Relaxed point defects in Cu3Al (Pmmn)

Each is one defect in a periodic cell, named by the atoms that it adds and removes. Nearby atoms may have rearranged, and its site needn't be the most stable one. Unless it was free, the lattice is the bulk crystal's, which may come from another functional.

Sn in place of one Cu atom (Al16Cu47Sn), relaxed in r2SCAN:
64
Lattice="8.3787 -5.1192 0 8.3787 5.1192 0 0 5.1192 8.9848" pbc="T T T"
Al 9.426 3.743 0.57
Cu 9.426 -3.841 0.663
Al 5.253 -1.283 0.726
Al 13.599 -1.283 0.726
Cu 5.249 1.287 0.731
Cu 9.426 1.254 0.747
Cu 13.604 1.287 0.731
Al 9.426 -1.288 0.752
Cu 7.324 -2.556 1.525
Cu 3.211 -0.015 1.477
Cu 7.327 -0.005 1.516
Cu 11.525 -0.005 1.516
Cu 3.15 2.563 1.525
Cu 7.337 2.566 1.515
Cu 11.515 2.566 1.515
Cu 7.263 5.105 1.477
Sn 9.426 5.126 2.928
Cu 9.426 -2.503 2.992
Cu 5.248 0.019 2.973
Cu 9.426 0.007 2.979
Cu 13.604 0.019 2.973
Cu 9.426 2.495 2.981
Cu 5.267 2.576 2.955
Cu 13.585 2.576 2.955
Cu 7.324 -1.256 3.747
Cu 3.149 3.863 3.747
Al 7.332 1.284 3.755
Al 11.52 1.284 3.755
Al 3.276 1.364 3.812
Cu 7.294 3.834 3.798
Cu 11.559 3.834 3.798
Al 7.197 6.483 3.812
Al 9.426 -1.279 5.216
Cu 9.426 1.265 5.236
Al 5.227 3.84 5.226
Al 13.625 3.84 5.226
Cu 9.426 6.401 5.249
Cu 5.274 1.281 5.258
Cu 13.578 1.281 5.258
Al 9.426 3.771 5.364
Cu 7.331 -0.006 6.007
Cu 3.148 2.573 6.02
Cu 7.327 2.566 6.025
Cu 11.525 2.566 6.025
Cu 3.143 5.113 6.007
Cu 7.324 5.124 6.02
Cu 11.528 5.124 6.02
Cu 7.325 7.692 6.02
Cu 9.426 -0.011 7.436
Cu 9.426 7.639 7.418
Cu 9.426 2.525 7.498
Cu 5.239 2.553 7.467
Cu 13.613 2.553 7.467
Cu 5.244 5.12 7.467
Cu 9.426 5.12 7.486
Cu 13.608 5.12 7.467
Al 7.317 1.275 8.243
Cu 3.162 3.837 8.228
Cu 7.335 3.838 8.248
Cu 11.517 3.838 8.248
Al 3.156 6.395 8.243
Cu 7.312 8.956 8.228
Al 7.333 6.4 8.26
Al 11.519 6.4 8.26

Sn in place of one Al atom (Al15Cu48Sn), relaxed in r2SCAN:
64
Lattice="8.3787 -5.1192 0 8.3787 5.1192 0 0 5.1192 8.9848" pbc="T T T"
Cu 9.426 -3.905 0.747
Al 5.217 -1.28 0.731
Sn 9.426 -1.28 0.735
Al 13.635 -1.28 0.731
Cu 5.237 1.28 0.733
Cu 9.426 1.345 0.747
Cu 13.615 1.28 0.733
Al 9.426 3.839 0.735
Cu 7.275 -2.584 1.539
Cu 3.145 -0.012 1.52
Cu 7.275 0.024 1.539
Cu 11.577 0.024 1.539
Cu 3.198 2.536 1.539
Cu 7.329 2.572 1.52
Cu 11.523 2.572 1.52
Cu 7.329 5.107 1.52
Cu 9.426 -2.6 3.028
Cu 5.229 0.003 2.981
Cu 9.426 0.04 3.028
Cu 13.623 0.003 2.981
Cu 5.244 2.556 2.981
Cu 9.426 2.565 2.981
Cu 13.608 2.556 2.981
Cu 9.426 5.114 2.981
Cu 7.327 -1.28 3.758
Al 3.148 1.274 3.765
Al 7.326 1.285 3.765
Al 11.526 1.285 3.765
Cu 3.147 3.839 3.758
Cu 7.329 3.839 3.752
Cu 11.523 3.839 3.752
Al 7.326 6.393 3.765
Al 9.426 -1.28 5.237
Cu 5.237 1.28 5.234
Cu 9.426 1.278 5.232
Cu 13.615 1.28 5.234
Al 5.236 3.839 5.229
Al 9.426 3.839 5.215
Al 13.616 3.839 5.229
Cu 9.426 6.401 5.232
Cu 7.329 -0.006 6.01
Cu 3.144 2.566 6.01
Cu 7.325 2.562 6.003
Cu 11.527 2.562 6.003
Cu 3.144 5.113 6.01
Cu 7.325 5.117 6.003
Cu 11.527 5.117 6.003
Cu 7.329 7.685 6.01
Cu 9.426 2.525 7.411
Cu 9.426 5.154 7.411
Cu 9.426 0 7.467
Cu 5.23 2.551 7.461
Cu 13.622 2.551 7.461
Cu 5.23 5.128 7.461
Cu 13.622 5.128 7.461
Cu 9.426 7.679 7.467
Al 7.327 1.271 8.247
Cu 3.144 3.839 8.24
Cu 7.271 3.839 8.203
Cu 11.581 3.839 8.203
Al 3.147 6.39 8.247
Al 7.327 6.408 8.247
Al 11.525 6.408 8.247
Cu 7.33 8.959 8.24
